Relaxed structures from a DFT study of As on N's site at the intrinsic stacking fault on (111) in BN (F-43m)

They can include metastable forms and reference structures, such as a clean host or a free molecule. Learned potentials proposed many of the starting structures, and made any amorphous part.

A guest at one site (AsB132N131), relaxed in r2SCAN:
264
Lattice="7.6573 -4.4209 0 0 8.8419 0 0 0 22.9619" pbc="T T T"
N 3.829 -2.211 1.541
N 6.382 -2.211 1.542
N 0.001 0 1.541
N 2.553 0 1.541
N 5.106 0 1.541
N 1.277 2.21 1.541
N 3.83 2.21 1.542
N 6.382 2.21 1.541
N 0.001 4.42 1.541
N 2.554 4.42 1.541
N 5.106 4.421 1.541
N 1.277 6.631 1.542
B 5.105 -2.947 2.06
B 1.277 -0.737 2.06
B 3.829 -0.737 2.059
B 6.382 -0.737 2.06
B 0.001 1.473 2.06
B 2.554 1.473 2.06
B 5.106 1.474 2.06
B 1.277 3.683 2.059
B 3.83 3.684 2.06
B 6.383 3.684 2.059
B 0.001 5.894 2.06
B 2.554 5.894 2.06
N 5.105 -2.947 3.619
N 1.277 -0.738 3.619
N 3.829 -0.737 3.618
N 6.381 -0.737 3.619
N 0.001 1.474 3.619
N 2.554 1.474 3.619
N 5.107 1.474 3.619
N 1.277 3.683 3.618
N 3.831 3.684 3.619
N 6.383 3.684 3.618
N 0.001 5.893 3.619
N 2.553 5.893 3.619
B 6.381 -3.684 4.137
B 2.553 -1.475 4.137
B 5.103 -1.472 4.137
B 1.277 0.737 4.137
B 3.83 0.737 4.137
B 6.382 0.737 4.139
B 0 2.947 4.137
B 2.554 2.947 4.137
B 5.108 2.948 4.137
B 1.277 5.155 4.137
B 3.83 5.158 4.139
B 0.001 7.367 4.137
N 6.38 -3.683 5.695
N 5.101 -1.471 5.695
N 7.656 -1.473 5.695
N 1.277 0.737 5.695
N 3.832 0.738 5.695
N 6.382 0.737 5.701
N 2.556 2.948 5.695
N 5.11 2.95 5.695
N 1.277 5.152 5.695
N 3.83 5.158 5.701
N 0.001 7.366 5.695
N 2.553 7.366 5.695
B 3.827 -2.21 6.218
B 6.375 -2.206 6.209
B 2.556 -0.001 6.212
B 5.104 0.001 6.218
B 1.277 2.213 6.212
B 3.837 2.215 6.209
B 6.384 2.211 6.218
B 0 4.418 6.218
B 2.554 4.418 6.218
B 5.108 4.422 6.218
B 7.656 4.419 6.212
B 1.277 6.623 6.209
N 6.368 -2.203 7.762
N 2.558 -0.003 7.766
N 5.104 0.003 7.783
N 1.277 2.215 7.766
N 3.844 2.218 7.762
N 6.386 2.211 7.783
N 0 4.417 7.783
N 2.555 4.417 7.783
N 5.108 4.424 7.783
N 7.654 4.418 7.766
N 1.277 6.615 7.762
N 3.826 6.632 7.783
B 5.101 -2.943 8.3
B 7.636 -2.934 8.266
B 3.827 -0.735 8.303
B 6.376 -0.735 8.3
B 2.576 1.487 8.266
B 5.111 1.478 8.3
B 1.277 3.68 8.303
B 3.836 3.686 8.3
B 6.385 3.686 8.303
B 0.002 5.888 8.3
B 2.552 5.888 8.3
B 1.277 8.078 8.266
N 7.627 -2.929 9.798
N 2.585 1.492 9.798
N 1.277 8.068 9.798
N 5.099 -2.942 9.867
N 3.825 -0.735 9.876
N 6.374 -0.734 9.867
N 5.113 1.479 9.867
N 1.277 3.679 9.876
N 3.838 3.687 9.867
N 6.386 3.686 9.876
N 0.002 5.886 9.867
N 2.552 5.886 9.867
B 1.277 0.737 10.143
B 6.37 -3.675 10.389
B 5.099 -1.47 10.402
B 7.644 -1.468 10.39
B 3.842 0.746 10.389
B 6.382 0.737 10.396
B 2.567 2.953 10.389
B 5.113 2.951 10.402
B 1.277 5.15 10.402
B 3.83 5.157 10.396
B 0.003 7.353 10.389
B 2.552 7.353 10.389
N 5.095 -1.468 11.984
N 7.609 -1.418 11.988
As 1.277 0.737 11.974
N 6.382 0.737 11.98
N 3.902 0.751 11.988
N 7.635 2.877 11.988
N 2.603 3.002 11.988
N 5.117 2.953 11.984
N 1.277 5.145 11.984
N 3.83 5.157 11.98
N 6.31 5.172 11.988
N 2.577 7.298 11.988
B 3.833 -0.739 12.521
B 6.359 -0.706 12.513
B 7.643 1.438 12.513
B 5.144 1.478 12.513
B 1.277 3.688 12.521
B 3.853 3.715 12.513
B 6.378 3.682 12.521
B 2.569 5.859 12.513
B 5.068 5.899 12.513
B 7.453 -2.829 12.602
B 2.759 1.592 12.602
B 1.277 7.868 12.602
N 3.824 -0.734 14.101
N 6.372 -0.728 14.1
N 5.119 1.477 14.1
N 7.655 1.46 14.1
N 1.277 3.677 14.101
N 3.84 3.693 14.1
N 6.388 3.687 14.101
N 2.557 5.881 14.1
N 5.093 5.898 14.1
N 7.614 -2.922 14.151
N 2.598 1.499 14.151
N 1.277 8.054 14.151
B 5.1 -1.471 14.623
B 7.646 -1.461 14.644
B 1.277 0.737 14.632
B 3.847 0.741 14.644
B 6.382 0.737 14.628
B 7.653 2.93 14.644
B 2.566 2.96 14.644
B 5.112 2.95 14.623
B 1.277 5.151 14.623
B 3.83 5.157 14.628
B 6.365 5.162 14.644
B 2.559 7.351 14.644
N 5.106 -1.474 16.188
N 7.656 -1.465 16.198
N 1.277 0.737 16.187
N 3.838 0.734 16.198
N 6.382 0.737 16.191
N 5.106 2.947 16.188
N 7.652 2.941 16.198
N 2.555 2.956 16.198
N 1.277 5.157 16.188
N 3.83 5.157 16.191
N 6.374 5.155 16.198
N 2.56 7.362 16.198
B 3.833 -2.213 16.713
B 6.38 -2.209 16.712
B 2.558 -0.003 16.71
B 5.109 -0.002 16.713
B 1.277 2.215 16.71
B 3.832 2.212 16.712
B 6.379 2.208 16.713
B 0.001 4.424 16.713
B 2.554 4.424 16.713
B 5.103 4.419 16.713
B 7.654 4.418 16.71
B 1.277 6.628 16.712
N 3.832 -2.212 18.272
N 6.382 -2.21 18.271
N 0.001 0 18.269
N 2.554 0 18.269
N 5.108 -0.002 18.272
N 1.277 2.211 18.269
N 3.83 2.21 18.271
N 6.38 2.209 18.272
N 0.001 4.423 18.272
N 2.553 4.423 18.272
N 5.104 4.419 18.272
N 1.277 6.631 18.271
B 5.106 -2.948 18.79
B 1.277 -0.737 18.788
B 3.831 -0.738 18.789
B 6.383 -0.737 18.79
B 0.001 1.473 18.788
B 2.554 1.473 18.788
B 5.106 1.473 18.79
B 1.277 3.685 18.789
B 3.829 3.684 18.79
B 6.381 3.683 18.789
B 0.001 5.895 18.79
B 2.554 5.895 18.79
N 5.106 -2.948 20.349
N 1.277 -0.737 20.347
N 3.83 -0.737 20.348
N 6.383 -0.737 20.349
N 0.001 1.473 20.347
N 2.553 1.473 20.347
N 5.106 1.473 20.349
N 1.277 3.684 20.348
N 3.829 3.684 20.349
N 6.382 3.684 20.348
N 0.001 5.895 20.349
N 2.554 5.895 20.349
B 6.382 -3.684 20.867
B 2.553 -1.474 20.867
B 5.106 -1.474 20.867
B 1.277 0.737 20.866
B 3.83 0.737 20.867
B 6.382 0.737 20.867
B 0.001 2.947 20.867
B 2.553 2.947 20.867
B 5.106 2.947 20.867
B 1.277 5.158 20.867
B 3.83 5.157 20.867
B 0.001 7.368 20.867
N 6.382 -3.684 22.426
N 2.553 -1.474 22.426
N 5.106 -1.474 22.426
N 1.277 0.737 22.425
N 3.83 0.737 22.426
N 6.382 0.737 22.426
N 0.001 2.947 22.426
N 2.553 2.947 22.426
N 5.106 2.947 22.426
N 1.277 5.157 22.426
N 3.83 5.157 22.426
N 0.001 7.368 22.426
B 3.83 -2.211 22.944
B 6.382 -2.211 22.944
B 0.001 0 22.944
B 2.553 0 22.944
B 5.106 0 22.944
B 1.277 2.21 22.944
B 3.83 2.21 22.944
B 6.382 2.21 22.944
B 0.001 4.421 22.944
B 2.554 4.421 22.944
B 5.106 4.421 22.944
B 1.277 6.631 22.944

A guest at one site (AsB132N131), relaxed in r2SCAN:
264
Lattice="7.6573 -4.4209 0 0 8.8419 0 0 0 22.9619" pbc="T T T"
N 3.829 -2.211 1.548
N 6.382 -2.211 1.548
N 0.001 -0.001 1.548
N 2.553 0 1.548
N 5.105 -0.001 1.548
N 1.277 2.21 1.548
N 3.829 2.21 1.548
N 6.382 2.21 1.548
N 0.001 4.42 1.548
N 2.553 4.42 1.548
N 5.105 4.42 1.548
N 1.277 6.631 1.548
B 5.105 -2.948 2.066
B 1.277 -0.737 2.066
B 3.829 -0.737 2.066
B 6.382 -0.737 2.066
B 0.001 1.473 2.066
B 2.553 1.473 2.067
B 5.105 1.473 2.066
B 1.277 3.683 2.066
B 3.829 3.683 2.066
B 6.382 3.683 2.066
B 0.001 5.894 2.066
B 2.553 5.894 2.066
N 5.105 -2.948 3.625
N 1.277 -0.738 3.625
N 3.829 -0.738 3.625
N 6.381 -0.737 3.625
N 0.001 1.473 3.625
N 2.553 1.473 3.626
N 5.105 1.473 3.625
N 1.277 3.683 3.625
N 3.829 3.683 3.625
N 6.382 3.684 3.625
N 0.001 5.894 3.625
N 2.553 5.894 3.625
B 6.382 -3.685 4.144
B 2.553 -1.475 4.144
B 5.105 -1.474 4.144
B 1.277 0.736 4.144
B 3.829 0.736 4.144
B 6.381 0.736 4.144
B 0 2.947 4.144
B 2.553 2.947 4.144
B 5.106 2.947 4.144
B 1.277 5.157 4.144
B 3.829 5.157 4.144
B 0.001 7.368 4.144
N 6.382 -3.684 5.703
N 5.105 -1.474 5.703
N 1.277 0.736 5.703
N 3.83 0.736 5.703
N 6.381 0.737 5.703
N 0 2.947 5.702
N 2.553 2.947 5.703
N 5.106 2.947 5.702
N 1.277 5.157 5.703
N 3.83 5.157 5.703
N 0.001 7.368 5.703
N 2.553 7.366 5.702
B 6.38 -2.21 6.221
B 0.001 -0.001 6.222
B 2.553 -0.002 6.221
B 5.106 -0.001 6.222
B 7.657 0 6.221
B 1.276 2.21 6.221
B 3.83 2.21 6.221
B 6.383 2.211 6.221
B 2.553 4.42 6.222
B 5.107 4.421 6.221
B 1.277 6.629 6.221
B 3.829 6.629 6.221
N 6.379 -2.21 7.78
N 2.553 -0.003 7.778
N 5.106 -0.001 7.781
N 7.655 0.001 7.78
N 1.275 2.211 7.778
N 3.832 2.211 7.778
N 6.384 2.211 7.78
N 2.553 4.421 7.781
N 5.108 4.422 7.78
N 1.277 6.628 7.78
N 3.829 6.628 7.78
N 0 8.841 7.781
B 5.105 -2.948 8.301
B 7.653 -2.946 8.296
B 3.829 -0.743 8.296
B 6.381 -0.737 8.301
B 2.553 1.473 8.294
B 5.11 1.475 8.296
B 1.272 3.686 8.296
B 3.834 3.686 8.296
B 6.382 3.684 8.301
B 0.001 5.894 8.301
B 2.553 5.893 8.301
B 1.277 8.099 8.296
N 2.553 1.473 9.844
N 5.105 -2.948 9.864
N 7.649 -2.946 9.852
N 3.832 -0.746 9.852
N 6.383 -0.738 9.866
N 5.115 1.475 9.852
N 1.271 3.691 9.852
N 3.835 3.691 9.852
N 6.38 3.683 9.866
N 0.001 5.894 9.864
N 2.553 5.895 9.866
N 1.274 8.095 9.852
B 2.553 -1.473 10.388
B 5.109 -1.478 10.389
B 1.255 0.723 10.354
B 3.851 0.723 10.354
B 6.386 0.735 10.389
B 0.002 2.946 10.388
B 5.104 2.946 10.388
B 7.654 2.943 10.389
B 2.553 2.972 10.354
B 1.276 5.162 10.389
B 3.83 5.162 10.389
B 6.377 5.156 10.389
N 1.246 0.718 11.901
N 3.86 0.718 11.901
N 2.553 2.982 11.901
N 2.553 -1.471 11.974
N 5.112 -1.479 11.968
N 6.389 0.733 11.968
N 0.004 2.945 11.974
N 5.102 2.945 11.974
N 7.651 2.942 11.968
N 1.276 5.165 11.968
N 3.83 5.165 11.968
N 6.374 5.154 11.968
B 2.553 1.473 12.253
B 7.646 -2.957 12.493
B 5.105 -2.948 12.501
B 3.843 -0.743 12.493
B 6.387 -0.741 12.503
B 5.117 1.464 12.493
B 1.279 3.698 12.493
B 3.827 3.698 12.493
B 6.376 3.68 12.503
B 0.001 5.894 12.501
B 2.553 5.9 12.503
B 1.263 8.099 12.493
N 7.585 -2.963 14.089
N 5.105 -2.948 14.086
N 3.878 -0.793 14.089
N 6.392 -0.743 14.085
As 2.553 1.473 14.085
N 5.178 1.458 14.089
N 6.371 3.677 14.085
N 1.254 3.754 14.089
N 3.852 3.754 14.089
N 0.001 5.894 14.086
N 2.553 5.906 14.085
N 1.228 8.049 14.089
B 5.129 -1.503 14.612
B 7.654 -1.472 14.615
B 6.419 0.73 14.612
B 5.109 2.949 14.615
B 7.634 2.918 14.612
B 1.264 5.192 14.612
B 3.842 5.192 14.612
B 6.345 5.151 14.612
B 2.553 7.363 14.615
B 1.072 0.618 14.701
B 4.034 0.618 14.701
B 2.553 3.183 14.701
N 2.553 -1.472 16.181
N 5.117 -1.481 16.188
N 1.231 0.71 16.24
N 3.875 0.71 16.24
N 6.394 0.73 16.188
N 0.003 2.945 16.181
N 5.103 2.945 16.181
N 7.646 2.939 16.188
N 2.553 2.999 16.24
N 1.276 5.171 16.188
N 3.83 5.171 16.188
N 6.37 5.151 16.188
B 3.834 -2.207 16.707
B 6.383 -2.217 16.707
B 2.553 -0.011 16.718
B 5.129 -0.014 16.741
B 1.268 2.215 16.718
B 3.838 2.215 16.718
B 6.381 2.203 16.707
B 0.007 4.423 16.707
B 2.553 4.448 16.741
B 5.099 4.423 16.707
B 7.634 4.407 16.741
B 1.272 6.635 16.707
N 3.83 -2.207 18.272
N 6.385 -2.214 18.272
N 2.553 -0.003 18.277
N 5.12 -0.009 18.29
N 1.275 2.211 18.277
N 3.831 2.211 18.277
N 6.379 2.207 18.272
N 0.005 4.419 18.272
N 2.553 4.437 18.29
N 5.101 4.419 18.272
N 7.644 4.412 18.29
N 1.276 6.635 18.272
B 7.655 -2.95 18.797
B 5.105 -2.948 18.791
B 3.833 -0.739 18.797
B 6.389 -0.742 18.8
B 2.553 1.473 18.792
B 5.108 1.471 18.797
B 1.277 3.687 18.797
B 3.829 3.687 18.797
B 6.374 3.679 18.8
B 0.001 5.894 18.791
B 2.553 5.902 18.8
B 1.273 8.103 18.797
N 5.105 -2.948 20.352
N 1.276 -0.738 20.355
N 3.83 -0.738 20.355
N 6.386 -0.74 20.357
N 0 1.472 20.355
N 2.553 1.473 20.353
N 5.106 1.472 20.355
N 1.277 3.684 20.355
N 3.829 3.684 20.355
N 6.377 3.681 20.357
N 0.001 5.894 20.352
N 2.553 5.899 20.357
B 2.553 -1.473 20.876
B 5.107 -1.475 20.873
B 1.277 0.736 20.873
B 3.829 0.736 20.873
B 6.383 0.735 20.873
B 0.002 2.946 20.876
B 2.553 2.947 20.873
B 5.104 2.946 20.876
B 1.277 5.158 20.873
B 3.829 5.158 20.873
B 6.38 5.156 20.873
B -0.001 7.367 20.873
N 6.381 -3.685 22.432
N 2.553 -1.473 22.434
N 5.106 -1.475 22.432
N 1.277 0.736 22.432
N 3.829 0.736 22.432
N 6.382 0.736 22.432
N 0.001 2.946 22.434
N 2.553 2.946 22.432
N 5.105 2.946 22.434
N 1.277 5.158 22.432
N 3.829 5.158 22.432
N 0 7.367 22.432
B 3.829 -2.211 22.951
B 6.382 -2.211 22.951
B 0 -0.001 22.95
B 2.553 0 22.951
B 5.106 -0.001 22.95
B 1.277 2.21 22.951
B 3.829 2.21 22.951
B 6.381 2.21 22.951
B 0.001 4.42 22.951
B 2.553 4.42 22.95
B 5.105 4.42 22.951
B 1.277 6.631 22.951

A guest at one site (AsB132N131), relaxed in r2SCAN:
264
Lattice="7.6573 -4.4209 0 0 8.8419 0 0 0 22.9619" pbc="T T T"
N 3.829 -2.212 1.535
N 6.381 -2.21 1.535
N 0.001 0 1.534
N 2.553 0 1.535
N 5.104 0 1.534
N 1.276 2.211 1.535
N 3.829 2.211 1.535
N 6.382 2.211 1.535
N 0 4.421 1.535
N 2.553 4.42 1.534
N 5.106 4.421 1.535
N 1.277 6.63 1.535
B 5.105 -2.947 2.055
B 1.277 -0.738 2.053
B 3.829 -0.738 2.053
B 6.379 -0.736 2.053
B 0 1.474 2.053
B 2.553 1.474 2.054
B 5.106 1.474 2.053
B 1.276 3.684 2.053
B 3.83 3.684 2.053
B 6.384 3.685 2.053
B 0 5.895 2.055
B 2.553 5.892 2.053
N 5.105 -2.947 3.617
N 7.656 -2.946 3.611
N 3.829 -0.739 3.611
N 6.377 -0.734 3.611
N 2.553 1.474 3.612
N 5.107 1.475 3.611
N 1.275 3.685 3.611
N 3.831 3.685 3.611
N 6.386 3.687 3.611
N 0 5.895 3.617
N 2.553 5.89 3.611
N 1.277 8.103 3.611
B 6.383 -3.683 4.134
B 5.103 -1.473 4.134
B 7.65 -1.47 4.126
B 1.274 0.736 4.129
B 3.831 0.736 4.129
B 6.38 0.738 4.134
B 2.553 2.95 4.129
B 5.112 2.951 4.126
B 1.276 5.156 4.134
B 3.83 5.156 4.134
B 0.002 7.368 4.134
B 2.553 7.36 4.126
N 6.383 -3.682 5.698
N 5.103 -1.474 5.698
N 7.644 -1.466 5.678
N 1.272 0.734 5.684
N 3.834 0.734 5.684
N 6.38 0.739 5.698
N 2.553 2.953 5.684
N 5.119 2.955 5.678
N 1.275 5.156 5.698
N 3.831 5.156 5.698
N 0.003 7.368 5.698
N 2.553 7.352 5.678
B 6.377 -2.208 6.216
B 0.001 0 6.217
B 2.553 -0.027 6.184
B 5.105 0 6.217
B 7.653 0.002 6.216
B 1.253 2.224 6.184
B 3.852 2.224 6.184
B 6.386 2.213 6.216
B 2.553 4.421 6.217
B 5.11 4.423 6.216
B 1.277 6.626 6.216
B 3.829 6.626 6.216
N 2.553 -0.038 7.718
N 1.244 2.229 7.718
N 3.862 2.229 7.718
N 6.377 -2.209 7.784
N 5.107 -0.001 7.788
N 7.654 0.003 7.784
N 6.386 2.212 7.784
N 2.553 4.423 7.788
N 5.109 4.424 7.784
N 7.656 4.42 7.788
N 1.276 6.626 7.784
N 3.83 6.626 7.784
B 2.553 1.474 8.055
B 7.644 -2.95 8.303
B 5.105 -2.947 8.308
B 3.838 -0.747 8.303
B 6.384 -0.738 8.313
B 5.119 1.471 8.303
B 1.272 3.697 8.303
B 3.833 3.697 8.303
B 6.379 3.682 8.313
B 0 5.895 8.308
B 2.553 5.898 8.313
B 1.267 8.095 8.303
N 7.585 -2.956 9.888
N 5.105 -2.947 9.879
N 3.873 -0.796 9.888
N 6.39 -0.742 9.883
As 2.553 1.474 9.875
N 5.178 1.465 9.888
N 6.373 3.679 9.883
N 1.248 3.751 9.888
N 3.858 3.751 9.888
N 0 5.895 9.879
N 2.553 5.904 9.883
N 1.233 8.046 9.888
B 5.126 -1.505 10.409
B 7.65 -1.47 10.42
B 6.418 0.735 10.409
B 7.637 2.916 10.409
B 5.112 2.951 10.42
B 1.26 5.191 10.409
B 3.846 5.191 10.409
B 6.344 5.155 10.409
B 2.553 7.36 10.42
B 1.071 0.618 10.496
B 4.034 0.618 10.496
B 2.553 3.184 10.496
N 2.553 -1.468 11.999
N 5.115 -1.483 11.997
N 1.232 0.711 12.047
N 3.874 0.711 12.047
N 6.394 0.733 11.997
N 0.005 2.944 11.999
N 5.1 2.944 11.999
N 7.648 2.938 11.997
N 2.553 2.999 12.047
N 1.273 5.171 11.997
N 3.832 5.171 11.997
N 6.369 5.154 11.997
B 7.64 -2.951 12.546
B 5.105 -2.947 12.529
B 3.841 -0.75 12.546
B 6.387 -0.74 12.526
B 2.553 1.474 12.534
B 5.122 1.47 12.546
B 1.271 3.701 12.546
B 3.834 3.701 12.546
B 6.376 3.681 12.526
B 0 5.895 12.529
B 2.553 5.901 12.525
B 1.265 8.092 12.546
N 5.105 -2.947 14.104
N 7.65 -2.944 14.112
N 3.83 -0.745 14.112
N 6.38 -0.736 14.102
N 2.553 1.474 14.102
N 5.113 1.477 14.112
N 1.27 3.689 14.112
N 3.835 3.689 14.112
N 6.382 3.685 14.102
N 0 5.895 14.104
N 2.553 5.893 14.102
N 1.276 8.097 14.112
B 5.106 -1.476 14.629
B 7.653 -1.471 14.631
B 1.274 0.735 14.627
B 3.832 0.735 14.627
B 6.384 0.737 14.629
B 5.109 2.95 14.631
B 7.656 2.945 14.629
B 2.553 2.951 14.627
B 1.275 5.16 14.629
B 3.83 5.16 14.629
B 6.379 5.158 14.629
B 2.553 7.363 14.631
N 5.106 -1.474 16.187
N 7.656 -1.473 16.188
N 1.276 0.737 16.185
N 3.829 0.737 16.185
N 6.383 0.736 16.187
N 2.553 2.948 16.185
N 5.106 2.948 16.188
N 7.656 2.947 16.187
N 1.277 5.159 16.187
N 3.829 5.159 16.187
N 6.38 5.157 16.187
N 2.553 7.367 16.188
B 3.829 -2.21 16.707
B 6.381 -2.211 16.707
B -0.001 -0.001 16.705
B 2.553 0 16.704
B 5.106 -0.001 16.705
B 1.276 2.211 16.704
B 3.829 2.211 16.704
B 6.382 2.21 16.707
B 0.001 4.421 16.707
B 2.553 4.422 16.705
B 5.105 4.421 16.707
B 1.276 6.631 16.707
N 3.829 -2.21 18.265
N 6.381 -2.211 18.265
N 0 0 18.264
N 2.553 0 18.264
N 5.105 0 18.264
N 1.277 2.21 18.264
N 3.829 2.21 18.264
N 6.381 2.21 18.265
N 0.001 4.421 18.265
N 2.553 4.421 18.264
N 5.105 4.421 18.265
N 1.276 6.631 18.265
B 5.105 -2.947 18.784
B 1.277 -0.737 18.783
B 3.829 -0.737 18.783
B 6.381 -0.737 18.783
B 0 1.474 18.783
B 2.553 1.474 18.782
B 5.105 1.474 18.783
B 1.277 3.684 18.783
B 3.829 3.684 18.783
B 6.381 3.684 18.783
B 0 5.895 18.784
B 2.553 5.895 18.783
N 5.105 -2.947 20.342
N 1.277 -0.737 20.342
N 3.829 -0.737 20.342
N 6.381 -0.737 20.342
N 0 1.474 20.342
N 2.553 1.474 20.341
N 5.105 1.474 20.342
N 1.277 3.684 20.342
N 3.829 3.684 20.342
N 6.382 3.684 20.342
N 0 5.895 20.342
N 2.553 5.894 20.342
B 6.381 -3.684 20.86
B 2.553 -1.474 20.86
B 5.105 -1.474 20.86
B 1.277 0.737 20.86
B 3.829 0.737 20.86
B 6.381 0.737 20.86
B 0 2.947 20.86
B 2.553 2.947 20.86
B 5.105 2.947 20.86
B 1.276 5.158 20.86
B 3.829 5.158 20.86
B 0 7.368 20.86
N 6.382 -3.684 22.419
N 2.553 -1.474 22.42
N 5.105 -1.474 22.419
N 1.277 0.737 22.419
N 3.829 0.737 22.419
N 6.381 0.737 22.419
N 0 2.947 22.42
N 2.553 2.947 22.419
N 5.105 2.947 22.42
N 1.276 5.157 22.419
N 3.829 5.157 22.419
N 0.001 7.368 22.419
B 3.829 -2.211 22.938
B 6.381 -2.21 22.938
B 0.001 0 22.937
B 2.553 0 22.938
B 5.105 0 22.937
B 1.276 2.21 22.938
B 3.829 2.21 22.938
B 6.382 2.211 22.938
B 0 4.421 22.938
B 2.553 4.42 22.937
B 5.106 4.421 22.938
B 1.277 6.631 22.938
